Crystal record: AgTlGeF6 (F-43m)

AgTlGeF6 was modelled from NaTlGeF6 (F-43m; itself a randomly generated crystal) by replacing Na by Ag.

We optimised the atoms and lattice with plane-wave PBEsol in VASP, keeping the symmetry. We then ran the hybrid HSE06@PBE (GPAW) on the result. For comparison we relaxed it with the machine-learned potential PET-MAD-S 1.6 and r2SCAN+rVV10 (VASP).

Computing times, on virtual CPUs of a shared Intel Xeon server
Method | k-points | One run
PBEsol (VASP) | 6×6×6 | not given
r2SCAN+rVV10 (VASP) | 6×6×6 | not given
HSE06@PBE (GPAW) | 3×3×3 | 84 s on 2 CPUs
PET-MAD-S 1.6 | n/a | under 1 s on 1 CPU
One run is the wall time to compute the 9-atom cell from scratch, at fixed geometry with those k-points, plus any analysis of its bands, orbitals and charges, which differs between methods.

Spin-orbit coupling is left out of the properties listed below, though the crystal holds Tl.

The crystal is cubic (F-43m). Its primitive cell in extended XYZ format, in Å:
9
Lattice="0 4.2262 4.2262 4.2262 0 4.2262 4.2262 4.2262 0" pbc="T T T"
F 0.29 2.113 2.113
F 2.113 3.936 2.113
F 2.113 2.113 0.29
F 2.113 2.113 3.936
F 2.113 0.29 2.113
F 3.936 2.113 2.113
Ag 6.339 6.339 6.339
Ge 2.113 2.113 2.113
Tl 4.226 4.226 4.226

At 0 K, PBEsol finds a vibration that is very soft or unstable.

Property | Method and value
Band gap (eV) | PBEsol gives 2.86, HSE06@PBE gives 5.05, r2SCAN+rVV10 gives 3.46
Formation energy (eV/atom) | PBEsol gives −2.011, PET-MAD-S 1.6 gives −2.254
Volume per atom (Å³) | PBEsol gives 16.77, PET-MAD-S 1.6 gives 16.84, r2SCAN+rVV10 gives 16.64
Mean static permittivity | PBEsol gives 11.0
Bulk modulus (GPa) | PBEsol gives 47, PET-MAD-S 1.6 gives 49
Harmonic-mean electron mass (m_e) | PBEsol gives 0.879
Long-wavelength refractive index | PBEsol gives 1.66
Shear modulus (GPa) | PBEsol gives 8, PET-MAD-S 1.6 gives 10

In PBEsol the gap is direct; the valence edge is mainly Ag d; the conduction edge is mainly Ag s and Ge s.